Relaxed structures from a DFT study of these cases:
- TaCl5 adsorbed on a full inhibitor layer of (dimethylamino)trimethylsilane (bound by SiMe3(NMe2) + H* → SiC3H9* + C2H7N; 0.7 per nm²) on methylated amorphous SiO2 (a model of SiOCH), with 2.8 Si-CH3 and 1.4 OH per nm²
- the reaction O-[C3H9Si]* + TaCl5 → O-TaCl4* + [C3H9Si]Cl at a full inhibitor layer of (dimethylamino)trimethylsilane (bound by SiMe3(NMe2) + H* → SiC3H9* + C2H7N; 0.7 per nm²) on methylated amorphous SiO2 (a model of SiOCH), with 2.8 Si-CH3 and 1.4 OH per nm²
- the reaction O-H* + TaCl5 → O-TaCl4* + HCl at a full inhibitor layer of (dimethylamino)trimethylsilane (bound by SiMe3(NMe2) + H* → SiC3H9* + C2H7N; 0.7 per nm²) on methylated amorphous SiO2 (a model of SiOCH), with 2.8 Si-CH3 and 1.4 OH per nm²

They can include metastable forms and reference structures, such as a clean host or a free molecule. Learned potentials proposed many of the starting structures, and made any amorphous part.

A slab (C7Cl5H28O56Si30Ta), relaxed in r2SCAN+rVV10 with the first 34 atoms held:
127
Lattice="12.0481 0 0 -0.1842 12.0409 0 0 0 27.5" pbc="T T F"
H 6.495 8.504 6
H 1.397 2.37 6.221
H 5.891 4.253 6.189
H 11.44 11.547 6.235
O 0.269 11.591 6.618
O 0.771 2.226 6.933
O 8.161 3.645 7.092
H 10.633 4.226 7.212
Si 6.606 3.958 7.436
Si 6.571 8.685 7.449
Si 0.771 0.764 7.654
O 7.192 10.182 7.743
H 2.94 4.14 7.884
Si 9.444 3.98 8.027
O 5.941 2.668 8.148
O 7.549 7.546 8.092
O 5.076 8.57 8.086
O 2.237 0.405 8.21
O 6.488 5.182 8.481
O 9.145 0.083 8.704
O 11.695 0.874 8.784
O 9.067 5.368 8.81
O 3.884 10.753 8.875
O 9.703 2.679 8.951
Si 7.654 6.183 8.968
Si 7.948 10.878 9
Si 3.326 0.06 9.347
Si 10.2 1.178 9.301
Si 4.285 9.267 9.312
O 8.806 9.659 9.647
O 2.968 8.441 9.835
O 6.863 11.426 10.101
O 5.329 9.28 10.562
O 2.308 11.819 10.685
Si 3.02 4.298 9.331
O 3.026 5.894 9.464
O 4.474 1.163 9.663
Si 5.37 2.513 9.671
O 4.386 3.742 9.992
O 1.805 3.606 10.156
O 7.302 6.467 10.514
Si 2.854 7.021 10.577
O 6.543 2.629 10.807
O 10.332 1.089 10.904
Si 9.2 9.481 11.212
O 1.412 6.777 11.283
O 10.678 10.032 11.475
O 11.736 3.261 11.557
O 4.135 7.035 11.586
Si 1.307 3.316 11.672
O 9.019 7.967 11.719
Si 7.092 11.469 11.715
Si 10.478 2.327 11.938
O 9.051 3.152 11.877
Si 7.672 7.094 11.95
Si 4.971 8.403 11.919
Si 7.585 2.414 12.036
Si 2.004 0.294 12.13
O 7.938 0.848 12.057
O 8.172 10.349 12.097
O 1.972 1.927 12.215
O 0.316 11.829 12.34
O 6.41 7.969 12.518
O 1.71 4.57 12.653
O 5.863 11.277 12.747
Si 1.175 6.116 12.752
Si 11.425 10.606 12.785
O 3.984 9.252 12.873
O 7.99 5.959 13.029
O 0.258 9.348 13.287
O 2.74 11.62 13.254
O 10.774 1.808 13.425
O 11.722 6.107 13.368
O 7.076 2.764 13.535
H 9.226 3.894 13.711
O 1.944 7.184 13.725
O 10.394 11.236 13.881
Si 3.357 10.287 13.953
Si 1.136 8.48 14.335
Si 5.958 11.262 14.414
Si 10.321 0.692 14.512
O 9.2 4.286 14.595
Si 8.524 5.774 14.557
H 8.255 10.346 14.696
O 8.768 1.005 14.82
H 6.999 9.115 14.761
O 6.218 0.743 14.933
Si 7.381 1.869 14.905
Si 11.303 6.482 14.934
O 9.72 6.834 14.913
O 2.256 9.511 14.868
O 4.52 10.738 14.951
C 7.253 10.133 15.059
H 2.208 1.077 15.292
O 0.086 7.839 15.386
H 6.297 5.445 15.498
H 1.548 2.674 15.648
H 6.872 7.095 15.724
O 11.165 0.841 15.85
H 11.31 4.185 15.792
Cl 3.569 5.175 15.849
C 7.168 6.045 15.754
C 1.818 1.712 16.091
C 11.747 5.133 16.101
H 0.782 5.016 16.163
H 7.251 10.179 16.151
C 7.252 2.78 16.491
H 6.333 3.366 16.541
H 8.103 3.426 16.683
H 0.942 10.622 16.686
H 2.636 1.887 16.795
H 7.467 5.817 16.778
Si 0.359 0.926 16.936
Cl 4.503 8.106 16.946
H 11.387 5.373 17.105
H 7.2 2.024 17.28
C 0.58 11.244 17.506
Ta 3.502 6.232 17.855
H 11.756 10.754 17.945
H 11.606 2.981 18.071
H 1.368 11.268 18.265
C 11.791 1.946 18.365
Cl 1.692 7.478 18.403
H 10.857 1.53 18.75
Cl 2.492 4.36 18.797
H 0.467 1.959 19.183
Cl 5.244 5.995 19.295

A slab (C7Cl5H28O56Si30Ta), relaxed in r2SCAN+rVV10 with the first 34 atoms held:
127
Lattice="12.0481 0 0 -0.1842 12.0409 0 0 0 27.5" pbc="T T F"
H 6.495 8.504 6
H 1.397 2.37 6.221
H 5.891 4.253 6.189
H 11.44 11.547 6.235
O 0.269 11.591 6.618
O 0.771 2.226 6.933
O 8.161 3.645 7.092
H 10.633 4.226 7.212
Si 6.606 3.958 7.436
Si 6.571 8.685 7.449
Si 0.771 0.764 7.654
O 7.192 10.182 7.743
H 2.94 4.14 7.884
Si 9.444 3.98 8.027
O 5.941 2.668 8.148
O 7.549 7.546 8.092
O 5.076 8.57 8.086
O 2.237 0.405 8.21
O 6.488 5.182 8.481
O 9.145 0.083 8.704
O 11.695 0.874 8.784
O 9.067 5.368 8.81
O 3.884 10.753 8.875
O 9.703 2.679 8.951
Si 7.654 6.183 8.968
Si 7.948 10.878 9
Si 3.326 0.06 9.347
Si 10.2 1.178 9.301
Si 4.285 9.267 9.312
O 8.806 9.659 9.647
O 2.968 8.441 9.835
O 6.863 11.426 10.101
O 5.329 9.28 10.562
O 2.308 11.819 10.685
Si 3.019 4.3 9.331
O 3.027 5.895 9.464
O 4.475 1.162 9.663
Si 5.37 2.512 9.672
O 4.384 3.741 9.992
O 1.8 3.613 10.154
O 7.308 6.463 10.516
Si 2.853 7.022 10.577
O 6.539 2.626 10.815
O 10.323 1.082 10.904
Si 9.199 9.484 11.212
O 1.406 6.787 11.275
O 11.726 3.248 11.546
O 10.678 10.033 11.466
O 4.133 7.033 11.586
Si 1.295 3.318 11.667
O 9.023 7.97 11.719
Si 7.088 11.468 11.715
Si 10.471 2.318 11.94
O 9.047 3.147 11.884
Si 4.972 8.399 11.919
Si 7.582 2.408 12.043
Si 7.682 7.09 11.951
Si 2 0.299 12.127
O 7.937 0.843 12.064
O 8.167 10.346 12.096
O 1.974 1.933 12.208
O 0.306 11.848 12.326
O 6.411 7.957 12.516
O 1.664 4.577 12.652
Si 1.139 6.127 12.739
O 5.852 11.283 12.739
Si 11.432 10.611 12.769
O 3.986 9.25 12.873
O 8.026 5.962 13.029
O 11.669 6.157 13.322
O 0.291 9.368 13.259
O 2.723 11.614 13.257
O 10.774 1.802 13.43
O 7.083 2.755 13.548
H 9.209 3.879 13.743
O 1.916 7.17 13.731
O 10.393 11.224 13.867
Si 3.35 10.282 13.953
Si 1.13 8.485 14.329
Si 5.949 11.258 14.406
Si 10.331 0.676 14.512
O 9.187 4.277 14.623
Si 8.497 5.761 14.577
H 7.023 9.11 14.675
H 8.247 10.372 14.704
O 8.782 0.992 14.834
O 6.227 0.733 14.939
Si 7.393 1.857 14.917
Si 11.298 6.494 14.912
O 2.262 9.496 14.875
O 4.512 10.739 14.949
O 9.701 6.797 14.993
C 7.242 10.119 15.028
H 1.279 2.724 15.084
H 2.308 1.297 15.218
H 6.203 5.438 15.323
O 0.039 7.877 15.356
H 6.763 7.079 15.644
C 7.051 6.026 15.676
O 11.196 0.779 15.844
C 1.721 2.02 15.791
H 11.418 4.202 15.769
H 0.938 5.027 15.857
C 11.909 5.147 15.998
H 7.209 10.112 16.12
H 2.42 2.575 16.422
C 7.27 2.764 16.506
H 6.353 3.351 16.564
H 8.122 3.411 16.696
H 7.246 5.771 16.717
Si 0.43 1.155 16.82
H 1.189 10.898 16.751
H 11.745 5.388 17.049
Cl 9.994 9.731 17.073
H 7.224 2.006 17.292
C 0.958 11.63 17.527
H 11.287 3.093 17.83
H 1.893 11.851 18.049
C 11.806 2.209 18.201
H 0.284 11.159 18.245
Cl 9.426 6.025 18.573
Cl 7.398 8.516 18.605
H 11.095 1.63 18.796
Ta 9.706 8.288 18.778
H 0.554 2.544 18.869
Cl -0.056 7.931 18.888
Cl 9.693 9.213 20.84

A slab (C7Cl5H28O56Si30Ta), relaxed in r2SCAN+rVV10 with the first 34 atoms held:
127
Lattice="12.0481 0 0 -0.1842 12.0409 0 0 0 27.5" pbc="T T F"
H 6.495 8.504 6
H 1.397 2.37 6.221
H 5.891 4.253 6.189
H 11.44 11.547 6.235
O 0.269 11.591 6.618
O 0.771 2.226 6.933
O 8.161 3.645 7.092
H 10.633 4.226 7.212
Si 6.606 3.958 7.436
Si 6.571 8.685 7.449
Si 0.771 0.764 7.654
O 7.192 10.182 7.743
H 2.94 4.14 7.884
Si 9.444 3.98 8.027
O 5.941 2.668 8.148
O 7.549 7.546 8.092
O 5.076 8.57 8.086
O 2.237 0.405 8.21
O 6.488 5.182 8.481
O 9.145 0.083 8.704
O 11.695 0.874 8.784
O 9.067 5.368 8.81
O 3.884 10.753 8.875
O 9.703 2.679 8.951
Si 7.654 6.183 8.968
Si 7.948 10.878 9
Si 3.326 0.06 9.347
Si 10.2 1.178 9.301
Si 4.285 9.267 9.312
O 8.806 9.659 9.647
O 2.968 8.441 9.835
O 6.863 11.426 10.101
O 5.329 9.28 10.562
O 2.308 11.819 10.685
Si 3.019 4.298 9.331
O 3.025 5.894 9.463
O 4.475 1.162 9.663
Si 5.37 2.513 9.671
O 4.385 3.742 9.993
O 1.803 3.605 10.153
O 7.304 6.465 10.516
Si 2.855 7.022 10.577
O 6.542 2.628 10.808
O 10.333 1.09 10.904
Si 9.202 9.482 11.212
O 1.412 6.779 11.284
O 10.68 10.033 11.474
O 11.734 3.264 11.554
O 4.136 7.035 11.585
Si 1.306 3.317 11.671
O 9.022 7.967 11.718
Si 7.094 11.468 11.716
Si 10.476 2.329 11.937
O 9.049 3.154 11.875
Si 4.971 8.403 11.92
Si 7.585 2.412 12.035
Si 7.675 7.094 11.951
Si 2.005 0.294 12.131
O 7.94 0.847 12.056
O 8.173 10.348 12.097
O 1.971 1.928 12.215
O 0.319 11.827 12.343
O 6.412 7.969 12.518
O 1.71 4.57 12.652
O 5.866 11.276 12.749
Si 1.176 6.116 12.753
Si 11.426 10.605 12.787
O 3.983 9.253 12.872
O 7.994 5.963 13.034
O 0.255 9.344 13.29
O 2.744 11.623 13.255
O 10.774 1.809 13.423
O 11.722 6.107 13.368
O 7.075 2.76 13.535
H 9.216 3.896 13.714
O 1.946 7.184 13.724
O 10.394 11.236 13.881
Si 3.358 10.288 13.955
Si 1.137 8.479 14.338
Si 5.962 11.259 14.417
Si 10.325 0.694 14.512
O 9.188 4.282 14.6
Si 8.523 5.777 14.565
H 7.023 9.114 14.729
H 8.264 10.364 14.729
O 8.771 1.005 14.823
O 6.221 0.74 14.938
Si 7.384 1.868 14.907
Si 11.311 6.476 14.939
O 9.728 6.826 14.924
O 2.255 9.514 14.869
O 4.522 10.734 14.953
C 7.256 10.128 15.061
H 2.252 0.999 15.394
O 0.09 7.835 15.39
H 6.276 5.501 15.482
H 1.604 2.609 15.718
O 11.178 0.846 15.842
H 11.258 4.195 15.834
C 7.168 6.06 15.76
H 6.913 7.121 15.764
Cl 3.567 5.117 15.851
H 0.799 4.939 16.06
C 11.771 5.12 16.092
C 1.842 1.645 16.174
H 7.228 10.144 16.154
C 7.251 2.786 16.489
H 6.352 3.404 16.515
H 8.118 3.407 16.695
H 0.9 10.578 16.74
H 7.453 5.788 16.777
H 2.634 1.813 16.909
Cl 4.456 8.06 16.947
Si 0.337 0.892 16.968
H 11.516 5.391 17.12
H 7.157 2.039 17.281
C 0.491 11.196 17.541
Ta 3.499 6.165 17.861
H 11.63 10.715 17.91
H 11.581 2.96 18.069
C 11.75 1.927 18.378
Cl 1.683 7.389 18.445
H 1.222 11.196 18.355
H 10.804 1.526 18.749
Cl 2.518 4.281 18.81
H 0.408 1.943 19.211
Cl 5.267 5.941 19.269

A slab (C7H28O56Si30), relaxed in r2SCAN+rVV10 with the first 34 atoms held:
121
Lattice="12.0481 0 0 -0.1842 12.0409 0 0 0 27.5" pbc="T T F"
H 6.495 8.504 6
H 1.397 2.37 6.221
H 5.891 4.253 6.189
H 11.44 11.547 6.235
O 0.269 11.591 6.618
O 0.771 2.226 6.933
O 8.161 3.645 7.092
H 10.633 4.226 7.212
Si 6.606 3.958 7.436
Si 6.571 8.685 7.449
Si 0.771 0.764 7.654
O 7.192 10.182 7.743
H 2.94 4.14 7.884
Si 9.444 3.98 8.027
O 5.941 2.668 8.148
O 7.549 7.546 8.092
O 5.076 8.57 8.086
O 2.237 0.405 8.21
O 6.488 5.182 8.481
O 9.145 0.083 8.704
O 11.695 0.874 8.784
O 9.067 5.368 8.81
O 3.884 10.753 8.875
O 9.703 2.679 8.951
Si 7.654 6.183 8.968
Si 7.948 10.878 9
Si 3.326 0.06 9.347
Si 10.2 1.178 9.301
Si 4.285 9.267 9.312
O 8.806 9.659 9.647
O 2.968 8.441 9.835
O 6.863 11.426 10.101
O 5.329 9.28 10.562
O 2.308 11.819 10.685
Si 3.011 4.297 9.327
O 3.018 5.894 9.452
O 4.468 1.164 9.658
Si 5.36 2.515 9.664
O 4.376 3.744 9.988
O 1.796 3.606 10.15
O 7.312 6.458 10.518
Si 2.857 7.019 10.566
O 6.521 2.622 10.798
O 10.329 1.101 10.905
Si 9.186 9.488 11.221
O 1.408 6.789 11.263
O 11.715 3.282 11.533
O 10.655 10.052 11.517
O 4.138 7.024 11.574
Si 1.282 3.317 11.661
O 9.016 7.972 11.732
Si 7.083 11.485 11.714
O 9.01 3.172 11.778
Si 10.43 2.377 11.913
Si 4.98 8.388 11.915
Si 7.574 2.439 12.019
Si 7.689 7.067 11.957
Si 1.998 0.294 12.128
O 7.916 0.863 12.077
O 8.154 10.355 12.101
O 1.954 1.93 12.212
O 0.31 11.837 12.353
O 6.413 7.932 12.522
O 1.675 4.577 12.643
Si 1.153 6.127 12.722
O 5.842 11.273 12.73
Si 11.402 10.639 12.821
O 3.991 9.229 12.877
O 8.044 5.922 13.022
O 2.734 11.599 13.245
O 11.686 6.148 13.312
O 0.219 9.377 13.348
O 10.731 1.862 13.403
O 7.031 2.801 13.504
O 1.915 7.181 13.716
Si 3.358 10.269 13.949
O 10.394 11.3 13.927
Si 1.122 8.477 14.347
Si 5.946 11.277 14.394
Si 10.285 0.774 14.507
Si 8.482 5.734 14.574
O 9.077 4.207 14.688
H 7.076 9.162 14.678
H 8.269 10.452 14.739
O 8.734 1.073 14.839
O 6.189 0.764 14.89
Si 7.331 1.918 14.872
Si 11.313 6.458 14.896
O 2.263 9.489 14.874
O 4.521 10.725 14.946
O 9.719 6.734 14.976
C 7.263 10.174 15.042
H 2.127 0.626 15.344
H 6.181 5.488 15.35
H 9.731 4.043 15.37
O 0.07 7.81 15.39
H 11.732 4.072 15.472
H 6.747 7.147 15.521
C 7.034 6.101 15.645
O 11.128 1.029 15.841
C 11.883 5.044 15.949
H 1.913 2.251 15.988
H 0.91 5.142 16.124
H 7.21 10.161 16.134
C 1.896 1.19 16.25
C 7.082 2.796 16.472
H 6.151 3.364 16.453
H 0.029 10.32 16.47
H 7.236 5.932 16.703
H 7.886 3.46 16.772
H 11.401 5.044 16.93
Si 0.249 0.703 16.96
H 2.707 1.007 16.958
H 6.97 2.02 17.233
C -0.011 10.933 17.372
H 11.107 10.687 17.891
H 0.822 10.629 18.01
H 11.95 2.804 18.222
C 11.9 1.739 18.456
H 10.898 1.521 18.831
H 0.56 1.546 19.266

A slab (C7Cl5H28O56Si30Ta), relaxed in r2SCAN+rVV10 with the first 34 atoms held:
127
Lattice="12.0481 0 0 -0.1842 12.0409 0 0 0 27.5" pbc="T T F"
H 6.495 8.504 6
H 1.397 2.37 6.221
H 5.891 4.253 6.189
H 11.44 11.547 6.235
O 0.269 11.591 6.618
O 0.771 2.226 6.933
O 8.161 3.645 7.092
H 10.633 4.226 7.212
Si 6.606 3.958 7.436
Si 6.571 8.685 7.449
Si 0.771 0.764 7.654
O 7.192 10.182 7.743
H 2.94 4.14 7.884
Si 9.444 3.98 8.027
O 5.941 2.668 8.148
O 7.549 7.546 8.092
O 5.076 8.57 8.086
O 2.237 0.405 8.21
O 6.488 5.182 8.481
O 9.145 0.083 8.704
O 11.695 0.874 8.784
O 9.067 5.368 8.81
O 3.884 10.753 8.875
O 9.703 2.679 8.951
Si 7.654 6.183 8.968
Si 7.948 10.878 9
Si 3.326 0.06 9.347
Si 10.2 1.178 9.301
Si 4.285 9.267 9.312
O 8.806 9.659 9.647
O 2.968 8.441 9.835
O 6.863 11.426 10.101
O 5.329 9.28 10.562
O 2.308 11.819 10.685
Si 3.026 4.287 9.322
O 3.039 5.884 9.452
O 4.472 1.162 9.662
Si 5.365 2.514 9.661
O 4.389 3.745 9.991
O 1.819 3.55 10.115
O 7.32 6.375 10.547
Si 2.858 7.015 10.556
O 6.552 2.647 10.76
O 10.355 1.1 10.903
O 1.397 6.763 11.223
Si 9.181 9.489 11.214
O 11.764 3.279 11.532
Si 1.332 3.285 11.639
O 4.123 7.042 11.585
O 9.003 7.956 11.638
O 10.657 10 11.55
O 9.07 3.207 11.71
Si 7.09 11.512 11.726
Si 10.47 2.386 11.894
Si 4.98 8.395 11.925
O 7.94 0.898 12.024
Si 7.63 2.481 11.955
Si 7.693 7.06 11.956
Si 1.968 0.259 12.125
O 8.148 10.359 12.1
O 1.955 1.891 12.216
O 0.28 11.797 12.337
O 6.42 7.932 12.505
O 1.796 4.549 12.577
Si 1.198 6.068 12.677
O 5.882 11.348 12.798
O 4.051 9.241 12.937
Si 11.383 10.612 12.857
O 8.122 6.088 13.183
O 2.658 11.529 13.24
O 11.75 5.964 13.301
O 10.711 1.891 13.402
O 7.145 2.914 13.435
O 0.156 9.353 13.47
O 1.921 7.162 13.652
O 10.357 11.312 13.914
H 10.125 8.412 14.017
H 8.492 9.057 14.036
Si 3.318 10.245 13.982
Si 1.093 8.379 14.381
Si 10.243 0.785 14.484
Si 5.841 11.48 14.462
Si 8.664 6.65 14.621
C 9.177 8.399 14.553
O 8.67 1.048 14.737
Si 7.353 2.021 14.802
O 6.081 1.008 14.859
Si 11.552 6.049 14.949
O 2.252 9.4 14.892
O 4.416 10.881 14.958
O 9.952 5.842 15.19
H 8.108 10.722 15.181
H 6.874 9.458 15.327
O 0.082 7.559 15.375
C 7.072 10.524 15.422
H 1.933 0.236 15.568
H 0.032 3.75 15.555
H 1.484 4.769 15.63
H 9.362 8.786 15.557
Cl 4.56 5.504 15.709
O 7.418 6.414 15.695
O 11.052 1.028 15.836
C 0.414 4.733 15.842
H 8.245 3.804 16.233
C 7.43 3.08 16.285
H 1.973 1.771 16.431
H 6.485 3.608 16.4
H 11.557 10.133 16.383
C 1.737 0.708 16.534
H 6.903 10.789 16.471
H 0.277 4.852 16.919
Ta 6.126 6.65 16.989
Si 12.018 0.461 17.055
Cl 4.733 8.444 17.058
H 7.584 2.467 17.175
H 2.439 0.278 17.252
C 11.437 10.699 17.31
H 10.404 10.564 17.645
H 0.043 10.245 18.059
Cl 7.713 7.922 18.226
H 11.843 2.527 18.387
C 11.613 1.473 18.561
H 9.212 6.129 18.61
Cl 9.858 5.015 18.727
Cl 5.962 5.187 18.715
H 10.553 1.4 18.816
H 0.142 1.147 19.429

A slab (C7Cl4H27O56Si30Ta), relaxed in r2SCAN+rVV10 with the first 34 atoms held:
125
Lattice="12.0481 0 0 -0.1842 12.0409 0 0 0 27.5" pbc="T T F"
H 6.495 8.504 6
H 1.397 2.37 6.221
H 5.891 4.253 6.189
H 11.44 11.547 6.235
O 0.269 11.591 6.618
O 0.771 2.226 6.933
O 8.161 3.645 7.092
H 10.633 4.226 7.212
Si 6.606 3.958 7.436
Si 6.571 8.685 7.449
Si 0.771 0.764 7.654
O 7.192 10.182 7.743
H 2.94 4.14 7.884
Si 9.444 3.98 8.027
O 5.941 2.668 8.148
O 7.549 7.546 8.092
O 5.076 8.57 8.086
O 2.237 0.405 8.21
O 6.488 5.182 8.481
O 9.145 0.083 8.704
O 11.695 0.874 8.784
O 9.067 5.368 8.81
O 3.884 10.753 8.875
O 9.703 2.679 8.951
Si 7.654 6.183 8.968
Si 7.948 10.878 9
Si 3.326 0.06 9.347
Si 10.2 1.178 9.301
Si 4.285 9.267 9.312
O 8.806 9.659 9.647
O 2.968 8.441 9.835
O 6.863 11.426 10.101
O 5.329 9.28 10.562
O 2.308 11.819 10.685
Si 3.026 4.287 9.322
O 3.041 5.884 9.452
O 4.473 1.162 9.662
Si 5.366 2.513 9.661
O 4.389 3.744 9.992
O 1.818 3.551 10.116
O 7.322 6.373 10.548
Si 2.859 7.015 10.556
O 6.554 2.647 10.759
O 10.358 1.101 10.903
O 1.397 6.76 11.22
Si 9.179 9.489 11.214
O 11.764 3.278 11.537
Si 1.332 3.285 11.64
O 4.123 7.043 11.585
O 9.004 7.955 11.637
O 10.654 10.002 11.55
O 9.071 3.206 11.718
Si 7.088 11.513 11.726
Si 10.471 2.384 11.898
Si 4.981 8.395 11.926
O 7.945 0.897 12.02
Si 7.63 2.478 11.955
Si 7.694 7.058 11.956
Si 1.967 0.26 12.123
O 8.143 10.356 12.101
O 1.956 1.892 12.217
O 0.279 11.798 12.335
O 6.421 7.93 12.504
O 1.794 4.549 12.578
Si 1.198 6.069 12.675
O 5.879 11.36 12.799
O 4.056 9.242 12.941
Si 11.384 10.612 12.854
O 8.127 6.09 13.185
O 2.657 11.526 13.235
O 11.749 5.962 13.299
O 10.715 1.889 13.407
O 7.138 2.906 13.434
O 0.159 9.353 13.465
O 1.921 7.162 13.651
O 10.361 11.31 13.915
H 10.137 8.401 14.007
H 8.512 9.066 14.029
Si 3.318 10.246 13.982
Si 1.095 8.381 14.378
Si 10.24 0.781 14.485
C 9.191 8.401 14.547
Si 5.839 11.482 14.465
Si 8.663 6.658 14.624
O 8.666 1.042 14.729
Si 7.353 2.019 14.803
O 6.082 1.006 14.877
Si 11.55 6.053 14.945
O 2.252 9.402 14.891
O 4.409 10.89 14.959
O 9.95 5.846 15.197
H 8.1 10.725 15.201
H 6.878 9.442 15.27
H 1.933 0.379 15.421
O 0.084 7.56 15.373
C 7.061 10.505 15.412
H 0.045 3.751 15.534
H 9.383 8.79 15.548
H 1.481 4.788 15.661
O 7.417 6.431 15.694
C 0.405 4.736 15.844
Cl 4.581 5.472 15.798
O 11.029 1.018 15.853
H 8.264 3.814 16.194
H 11.594 10.148 16.211
C 7.456 3.085 16.28
C 1.756 0.791 16.416
H 1.939 1.867 16.359
H 6.513 3.611 16.418
H 6.865 10.724 16.466
H 0.245 4.835 16.92
Si 0.028 0.435 16.997
Ta 6.164 6.682 17.025
Cl 4.718 8.441 17.044
H 2.508 0.36 17.081
H 7.639 2.477 17.167
C 11.578 10.649 17.181
H 10.597 10.461 17.625
H 0.28 10.169 17.813
Cl 7.712 7.983 18.209
H 11.824 2.419 18.447
C 11.699 1.342 18.575
Cl 6.047 5.212 18.759
H 10.673 1.159 18.901
H 0.318 1.024 19.38

A slab (C7Cl5H28O56Si30Ta), relaxed in r2SCAN+rVV10 with the first 34 atoms held:
127
Lattice="12.0481 0 0 -0.1842 12.0409 0 0 0 27.5" pbc="T T F"
H 6.495 8.504 6
H 1.397 2.37 6.221
H 5.891 4.253 6.189
H 11.44 11.547 6.235
O 0.269 11.591 6.618
O 0.771 2.226 6.933
O 8.161 3.645 7.092
H 10.633 4.226 7.212
Si 6.606 3.958 7.436
Si 6.571 8.685 7.449
Si 0.771 0.764 7.654
O 7.192 10.182 7.743
H 2.94 4.14 7.884
Si 9.444 3.98 8.027
O 5.941 2.668 8.148
O 7.549 7.546 8.092
O 5.076 8.57 8.086
O 2.237 0.405 8.21
O 6.488 5.182 8.481
O 9.145 0.083 8.704
O 11.695 0.874 8.784
O 9.067 5.368 8.81
O 3.884 10.753 8.875
O 9.703 2.679 8.951
Si 7.654 6.183 8.968
Si 7.948 10.878 9
Si 3.326 0.06 9.347
Si 10.2 1.178 9.301
Si 4.285 9.267 9.312
O 8.806 9.659 9.647
O 2.968 8.441 9.835
O 6.863 11.426 10.101
O 5.329 9.28 10.562
O 2.308 11.819 10.685
Si 3.009 4.297 9.332
O 3.023 5.892 9.462
O 4.477 1.162 9.665
Si 5.365 2.517 9.668
O 4.374 3.739 9.992
O 1.793 3.604 10.158
O 7.304 6.47 10.514
Si 2.859 7.021 10.575
O 6.542 2.656 10.797
O 10.329 1.084 10.905
Si 9.206 9.482 11.211
O 1.416 6.783 11.276
O 10.693 10.014 11.464
O 11.736 3.238 11.583
O 4.141 7.033 11.582
Si 1.308 3.309 11.679
O 9.017 7.972 11.724
Si 7.096 11.472 11.714
O 9.054 3.147 11.9
Si 4.973 8.403 11.919
O 7.929 0.862 12.021
Si 10.475 2.309 11.953
Si 7.575 2.423 12.027
Si 7.672 7.094 11.952
Si 2.009 0.291 12.135
O 8.192 10.368 12.097
O 1.986 1.925 12.22
O 0.314 11.835 12.326
O 6.413 7.973 12.52
O 1.695 4.57 12.652
Si 1.159 6.117 12.738
Si 11.46 10.583 12.764
O 5.877 11.285 12.759
O 3.99 9.256 12.869
O 7.988 5.954 13.024
O 0.324 9.345 13.246
O 11.686 6.138 13.303
O 2.733 11.608 13.263
O 10.763 1.766 13.443
O 7.041 2.76 13.524
H 9.225 3.898 13.673
O 1.937 7.148 13.738
O 10.419 11.185 13.873
Si 3.353 10.274 13.962
Si 1.147 8.466 14.336
Si 5.947 11.271 14.427
Si 10.238 0.623 14.457
O 9.195 4.262 14.569
Si 8.51 5.747 14.556
O 8.674 0.901 14.683
H 8.241 10.315 14.694
H 6.952 9.129 14.849
O 6.15 0.764 14.945
Si 7.354 1.85 14.879
Si 11.297 6.478 14.889
O 9.707 6.796 14.931
O 2.283 9.469 14.878
O 4.518 10.725 14.959
H 4.38 2.977 15.117
C 7.244 10.153 15.093
H 3.052 4.127 15.286
O 0.047 7.848 15.341
H 6.259 5.397 15.411
H 11.494 4.152 15.69
C 7.118 5.989 15.726
H 6.821 7.039 15.726
C 3.85 3.615 15.827
O 10.927 0.769 15.914
H 0.926 5.096 15.942
C 11.882 5.127 15.981
H 4.538 4.379 16.197
H 7.278 10.245 16.181
Cl 1.605 1.542 16.271
C 7.42 2.709 16.496
H 8.337 3.278 16.625
H 6.564 3.359 16.663
H 7.383 5.718 16.749
H 11.598 5.314 17.018
H 4.731 0.742 17.136
Cl 0.159 10.485 17.079
Si 3.168 2.636 17.249
H 7.397 1.922 17.256
Ta 11.501 0.496 17.684
C 4.31 1.354 17.935
H 1.681 4.407 18.124
Cl 10.972 2.705 18.242
H 5.131 1.832 18.476
C 2.411 3.716 18.545
H 3.776 0.707 18.632
Cl 9.413 11.677 18.569
H 3.208 4.305 19.01
H 1.921 3.132 19.324
Cl 0.912 0.479 19.521
